Relaxed point defects in Ta2Be3N4 (P63/mmc)

Each is one defect in a periodic cell, named by the atoms that it adds and removes. Nearby atoms may have rearranged, and its site needn't be the most stable one. Unless it was free, the lattice is the bulk crystal's, which may come from another functional.

One N vacancy (Be36N47Ta24, net moment 1 μB), relaxed in r2SCAN:
107
Lattice="-8.8165 -5.0902 0 8.8165 -5.0902 0 0 0 10.2635" pbc="T T T"
Be -0.011 -8.385 0.565
Be -7.256 -5.983 0.565
Be -4.499 -5.983 0.565
Be -1.417 -5.986 0.569
Be 1.265 -5.977 0.561
Be 4.612 -5.977 0.561
Be -2.928 -3.295 0.565
Be 2.939 -3.291 0.554
Be -1.522 -0.896 0.569
N 1.412 -9.347 1.13
N -2.953 -6.729 1.131
N -4.351 -4.257 1.13
N -1.52 -4.276 1.131
N 1.519 -4.285 1.114
N 4.358 -4.285 1.114
N 7.397 -4.276 1.131
N 0.014 -1.639 1.131
N -5.878 -6.785 1.166
N -0.06 -6.792 1.177
N -2.879 -1.701 1.177
Ta 2.939 -5.139 2.508
Ta -1.522 -7.657 2.569
Ta 1.462 -7.631 2.559
Ta -8.809 -5.089 2.571
Ta -2.947 -5.089 2.571
Ta -0.01 -5.052 2.571
Ta 5.888 -5.052 2.571
Ta -5.878 -5.014 2.563
Ta -1.417 -2.567 2.569
Ta 1.437 -2.575 2.558
Ta 4.44 -2.575 2.558
Ta -4.401 -2.541 2.559
N -0.009 -6.781 3.969
N -2.948 -6.736 4
N 2.939 -6.732 3.993
N -7.389 -4.29 4.013
N -4.366 -4.29 4.013
N -1.524 -4.273 4.004
N 1.527 -4.285 3.989
N 4.351 -4.285 3.989
N 7.402 -4.273 4.004
N -2.93 -1.691 3.969
N 2.939 -1.71 3.952
N 0.009 -1.646 4
Be 0.014 -8.386 4.565
Be -7.249 -5.994 4.568
Be -4.507 -5.994 4.568
Be -1.386 -5.989 4.573
Be 1.397 -5.988 4.56
Be 4.48 -5.988 4.56
Be -2.952 -3.296 4.565
Be 2.939 -3.321 4.55
Be -1.553 -0.898 4.573
Be -1.551 -9.278 5.693
Be -2.945 -6.891 5.693
Be 2.939 -6.896 5.684
Be -7.254 -4.198 5.694
Be -4.502 -4.198 5.694
Be -1.387 -4.188 5.693
Be 1.381 -4.197 5.686
Be 4.497 -4.197 5.686
Be 0.006 -1.801 5.693
N 0.001 -8.541 6.265
N -4.363 -5.915 6.269
N -1.524 -5.911 6.265
N 1.52 -5.912 6.262
N 4.358 -5.912 6.262
N -2.94 -3.451 6.265
N 2.939 -3.457 6.256
N -5.878 -3.394 6.309
N 0.001 -3.397 6.299
N 5.876 -3.397 6.299
N -1.415 -0.821 6.265
N 1.424 -0.824 6.269
Ta -1.434 -7.614 7.698
Ta 1.433 -7.613 7.7
Ta -8.813 -5.09 7.699
Ta -5.878 -5.132 7.707
Ta -2.942 -5.09 7.699
Ta -0.004 -5.133 7.695
Ta 2.939 -5.093 7.696
Ta 5.881 -5.133 7.695
Ta -4.371 -2.523 7.7
Ta -1.505 -2.524 7.698
Ta 1.508 -2.526 7.695
Ta 4.369 -2.526 7.695
N -0.003 -8.538 9.132
N 2.939 -8.454 9.123
N -7.394 -5.908 9.132
N -4.361 -5.908 9.132
N -1.524 -5.91 9.131
N 2.939 -3.452 9.128
N -2.936 -3.448 9.132
N 0.003 -3.397 9.091
N 5.875 -3.397 9.091
N -1.414 -0.82 9.131
N 1.527 -5.919 9.152
N 4.351 -5.919 9.152
Be 1.555 -9.264 9.709
Be -2.95 -6.891 9.698
Be 2.939 -6.834 9.677
Be -4.494 -4.173 9.709
Be -1.378 -4.194 9.701
Be 1.388 -4.194 9.693
Be 4.49 -4.194 9.693
Be 7.256 -4.194 9.701
Be 0.011 -1.801 9.698
